Relaxed surfaces of Ba13B66 (P4/mmm)

Miller indices refer to the conventional cell with roughly a = 4.3 Å, c = 52.5 Å. A slab's termination, or an adsorbate's site, needn't be the most stable one. Unless it was free, the lattice is the bulk crystal's, which may come from another functional.

A (203) slab (330 B and 65 Ba atoms), relaxed in r2SCAN+rVV10 with the first 233 atoms held:
395
Lattice="4.2568 0 0 0 105.7379 0 0 0 30.4315" pbc="T T F"
Ba 2.128 12.643 12.126
B 0 30.633 12.17
B 2.128 48.857 12.243
B 0 66.298 12.221
B 0 76.184 12.161
B 2.128 3.307 12.253
B 1.254 31.879 12.322
B 3.003 31.879 12.322
Ba 0 102.597 12.349
B 2.128 60.462 12.394
B 1.252 67.563 12.375
B 3.005 67.563 12.375
B 2.128 96.134 12.446
B 0 23.269 12.538
B 0 33.123 12.473
B 2.128 50.595 12.455
B 0 68.816 12.528
Ba 2.128 16.82 12.634
B 0.874 51.841 12.606
B 3.383 51.841 12.606
Ba 2.128 86.861 12.579
B 0 34.866 12.685
B 0 70.558 12.74
B 0 80.413 12.675
B 2.128 7.547 12.767
B 1.252 36.118 12.838
B 3.005 36.118 12.838
B 2.128 43.22 12.819
B 2.128 53.086 12.758
Ba 0 1.085 12.863
B 1.254 71.803 12.891
B 3.003 71.803 12.891
B 0 37.384 12.992
B 2.128 54.825 12.969
B 0 73.048 13.042
B 2.128 100.374 12.959
Ba 2.128 21.052 13.149
B 0 27.498 13.052
B 0.874 56.07 13.121
B 3.383 56.07 13.121
Ba 2.128 91.038 13.087
B 0 14.588 13.245
B 0 84.642 13.19
B 2.128 47.46 13.337
B 2.128 57.315 13.272
B 0 74.787 13.254
Ba 0 5.317 13.378
Ba 0 41.062 13.439
B 1.254 76.032 13.406
B 3.003 76.032 13.406
B 2.128 59.058 13.484
B 2.128 94.718 13.535
B 2.128 104.604 13.474
B 0 31.727 13.567
B 0.877 60.31 13.637
B 3.38 60.31 13.637
B 0 67.412 13.618
B 0 77.278 13.557
Ba 2.128 25.278 13.663
B 0 88.882 13.708
B 0.877 95.983 13.689
B 3.38 95.983 13.689
B 0 18.828 13.759
B 2.128 61.576 13.791
B 0 79.016 13.769
B 2.128 97.236 13.841
Ba 0 9.493 13.886
Ba 0 45.239 13.947
B 2.128 51.689 13.851
B 1.254 80.261 13.92
B 3.003 80.261 13.92
B 2.128 3.096 13.989
B 0 35.967 14.08
B 0 71.651 14.136
B 0 81.507 14.072
B 2.128 98.978 14.053
Ba 2.128 29.503 14.177
Ba 2.128 65.255 14.238
B 0.874 100.223 14.205
B 3.383 100.223 14.205
B 0 13.172 14.334
B 0 23.058 14.273
B 0 83.245 14.283
B 2.128 55.919 14.366
B 1.254 84.491 14.435
B 3.003 84.491 14.435
B 2.128 101.468 14.356
B 2.128 7.336 14.507
B 1.252 14.437 14.488
B 3.005 14.437 14.488
Ba 0 49.471 14.462
B 0 15.69 14.64
B 2.128 43.008 14.559
B 0 85.735 14.586
B 2.128 103.207 14.568
Ba 2.128 33.735 14.692
Ba 2.128 69.432 14.747
B 0 75.881 14.65
B 0.874 104.453 14.719
B 3.383 104.453 14.719
B 0 27.287 14.788
B 0 87.478 14.798
B 0 17.432 14.852
B 2.128 60.159 14.879
B 2.128 95.832 14.931
B 2.128 105.698 14.871
B 1.254 18.677 15.004
B 3.003 18.677 15.004
Ba 0 53.697 14.976
B 1.252 88.73 14.95
B 3.005 88.73 14.95
B 2.128 1.699 15.082
B 2.128 47.248 15.072
B 0 89.996 15.104
B 0.874 2.944 15.234
B 3.383 2.944 15.234
B 0 19.922 15.155
Ba 2.128 37.912 15.2
B 0 80.11 15.165
B 0 31.516 15.302
Ba 2.128 73.664 15.261
B 2.128 4.189 15.385
B 0 21.661 15.367
B 0 67.2 15.358
B 2.128 100.071 15.45
B 1.254 22.906 15.518
B 3.003 22.906 15.518
Ba 0 57.928 15.491
B 2.128 5.932 15.597
B 2.128 41.592 15.648
B 2.128 51.478 15.587
Ba 0 93.674 15.552
B 0.877 7.184 15.75
B 3.38 7.184 15.75
B 0 14.286 15.731
B 0 24.152 15.67
B 0 84.339 15.68
B 0 35.756 15.821
B 0.877 42.857 15.802
B 3.38 42.857 15.802
Ba 2.128 77.89 15.776
B 2.128 8.45 15.904
B 0 25.89 15.881
B 0 71.44 15.871
B 1.254 27.135 16.033
B 3.003 27.135 16.033
B 2.128 44.11 15.954
Ba 0 62.105 15.999
B 2.128 104.301 15.964
B 2.128 55.708 16.101
Ba 0 97.851 16.06
B 0 18.525 16.249
B 0 28.381 16.184
B 2.128 45.852 16.166
B 0 88.579 16.193
B 0.874 47.097 16.317
B 3.383 47.097 16.317
Ba 2.128 82.115 16.29
Ba 2.128 12.129 16.351
B 0 30.119 16.396
B 0 65.784 16.447
B 0 75.67 16.386
B 2.128 2.793 16.479
B 1.254 31.365 16.547
B 3.003 31.365 16.547
B 2.128 48.342 16.469
B 2.128 59.947 16.62
B 1.252 67.049 16.601
B 3.005 67.049 16.601
Ba 0 102.083 16.575
B 0 32.609 16.699
B 2.128 50.081 16.68
B 2.128 95.62 16.672
B 0 22.755 16.763
B 0.874 51.327 16.832
B 3.383 51.327 16.832
B 0 68.302 16.753
Ba 2.128 86.347 16.805
Ba 2.128 16.306 16.859
B 0 34.352 16.911
B 0 79.899 16.901
B 2.128 7.033 16.992
B 2.128 42.706 17.044
B 2.128 52.572 16.984
B 0 70.044 16.965
Ba 0 0.571 17.089
B 1.252 35.604 17.063
B 3.005 35.604 17.063
B 1.254 71.288 17.117
B 3.003 71.288 17.117
B 0 36.87 17.217
B 2.128 54.311 17.195
B 2.128 99.86 17.185
B 0 26.984 17.278
B 0.874 55.556 17.347
B 3.383 55.556 17.347
B 0 72.534 17.268
Ba 2.128 90.524 17.313
Ba 2.128 20.538 17.374
B 0 84.128 17.415
B 0 14.074 17.471
B 2.128 56.801 17.498
B 0 74.273 17.48
Ba 0 4.802 17.604
B 2.128 46.945 17.562
B 1.254 75.518 17.631
B 3.003 75.518 17.631
Ba 0 40.548 17.665
B 2.128 58.543 17.71
B 2.128 104.09 17.7
B 0 31.213 17.792
B 0 66.898 17.843
B 0 76.764 17.783
B 2.128 94.204 17.76
Ba 2.128 24.764 17.888
B 0.877 59.796 17.862
B 3.38 59.796 17.862
B 0 88.367 17.933
B 0.877 95.469 17.914
B 3.38 95.469 17.914
B 0 18.314 17.984
B 2.128 61.062 18.016
B 0 78.502 17.994
Ba 0 8.979 18.112
B 2.128 51.175 18.077
B 1.254 79.747 18.146
B 3.003 79.747 18.146
B 2.128 96.722 18.067
B 2.128 2.582 18.214
Ba 0 44.725 18.173
B 0 35.453 18.306
B 0 80.993 18.297
B 2.128 98.464 18.279
Ba 2.128 13.461 7.903
Ba 2.128 17.456 8.442
B 2.128 96.492 8.586
Ba 0 1.501 8.671
Ba 2.128 21.611 8.95
B 0 15.167 8.987
B 2.128 100.871 9.057
Ba 0 5.757 9.16
Ba 0 41.863 9.228
B 2.128 105.146 9.383
B 0 19.363 9.508
Ba 2.128 25.801 9.461
B 2.128 95.13 9.462
B 0.832 96.487 9.55
B 3.425 96.487 9.55
Ba 0 9.809 9.648
B 2.128 3.602 9.736
B 2.128 97.769 9.666
Ba 0 45.845 9.763
B 2.128 99.447 9.836
B 0 13.731 10.043
B 0 23.582 10.024
Ba 2.128 30 9.974
Ba 2.128 66.01 10.045
B 0.829 100.75 10.023
B 3.428 100.75 10.023
B 1.252 14.991 10.245
B 3.004 14.991 10.245
B 2.128 102.058 10.17
B 2.128 7.818 10.26
B 2.128 43.569 10.32
Ba 0 49.993 10.274
B 2.128 103.743 10.33
B 0 16.236 10.395
B 0 27.809 10.539
Ba 2.128 34.19 10.489
B 0.854 104.988 10.523
B 3.403 104.988 10.523
B 0 17.969 10.621
Ba 2.128 70.018 10.58
B 2.128 0.523 10.703
B 2.128 96.383 10.722
B 1.253 19.211 10.769
B 3.003 19.211 10.769
B 2.128 47.772 10.827
Ba 0 54.207 10.796
B 2.128 2.227 10.867
B 0 20.452 10.92
B 0.874 3.462 10.997
B 3.383 3.462 10.997
Ba 2.128 38.236 10.954
B 0 22.185 11.131
B 0 32.034 11.059
B 0 67.729 11.134
Ba 2.128 74.2 11.081
B 2.128 4.698 11.152
Ba 0 94.186 11.212
B 2.128 100.605 11.19
B 1.253 23.428 11.285
B 3.003 23.428 11.285
Ba 0 58.411 11.304
B 2.128 6.43 11.356
B 0 24.671 11.435
B 2.128 42.137 11.382
B 2.128 51.992 11.358
B 0.878 7.675 11.519
B 3.379 7.675 11.519
B 0 14.801 11.486
B 2.128 8.947 11.637
B 0 26.409 11.646
B 0 36.263 11.588
B 0.874 43.399 11.577
B 3.383 43.399 11.577
B 0 71.957 11.636
Ba 2.128 78.412 11.592
B 2.128 44.647 11.722
B 2.128 104.846 11.731
B 1.253 27.653 11.799
B 3.004 27.653 11.799
Ba 0 62.47 11.805
Ba 0 98.365 11.831
B 2.128 46.376 11.938
B 2.128 56.224 11.867
B 0 19.05 12.021
B 0 28.896 11.953
B 0.873 47.618 12.084
B 3.383 47.618 12.084
Ba 2.128 82.635 12.106
B 0 71.166 18.115
B 2.128 55.433 18.347
B 0 12.541 18.382
Ba 2.128 29.005 18.404
B 0.831 99.75 18.373
B 3.426 99.75 18.373
B 0 22.542 18.522
B 0 82.677 18.456
B 2.128 101.033 18.506
B 1.3 13.899 18.622
B 2.957 13.899 18.622
B 0 75.396 18.632
B 1.298 83.984 18.591
B 2.959 83.984 18.591
B 2.128 6.78 18.71
Ba 0 49.075 18.676
B 2.128 102.671 18.717
B 0 15.176 18.816
B 0 85.28 18.769
Ba 2.128 33.238 18.928
B 2.128 59.72 18.878
B 2.128 95.306 18.91
B 0.83 103.959 18.879
B 3.427 103.959 18.879
B 0 16.849 19.03
B 0 26.778 19.036
B 0 86.953 18.967
B 2.128 105.244 19.031
B 0 79.626 19.148
B 1.297 88.235 19.108
B 2.96 88.235 19.108
B 2.128 1.153 19.235
B 1.299 18.159 19.162
B 2.958 18.159 19.162
B 0 89.539 19.207
B 0 19.452 19.326
B 0.83 2.443 19.394
B 3.427 2.443 19.394
B 2.128 99.657 19.355
B 0 21.103 19.537
B 2.128 3.732 19.571
B 0 13.677 19.55
B 0 31.028 19.561
Ba 2.128 37.434 19.558
B 0 83.865 19.565
B 1.299 22.398 19.694
B 2.957 22.398 19.694
B 2.128 5.395 19.765
B 2.128 103.838 19.845
B 0.832 6.679 19.902
B 3.425 6.679 19.902
B 0 23.691 19.854
B 2.128 7.964 19.992
B 0 35.224 20.024
B 0 18.041 20.131
B 0 25.343 20.055
B 0 88.185 20.084
B 1.299 26.636 20.208
B 2.957 26.636 20.208
B 2.128 2.318 20.364
B 0 27.931 20.366
B 0 29.586 20.573
B 0 22.279 20.661
B 1.299 30.878 20.731
B 2.957 30.878 20.731
B 2.128 6.622 20.88
B 0 32.179 20.918
B 0 33.852 21.089
B 0 26.521 21.176
B 1.297 35.13 21.197
B 2.96 35.13 21.197
B 0 36.495 21.269
B 0 30.756 21.7
B 0 35.14 22.159
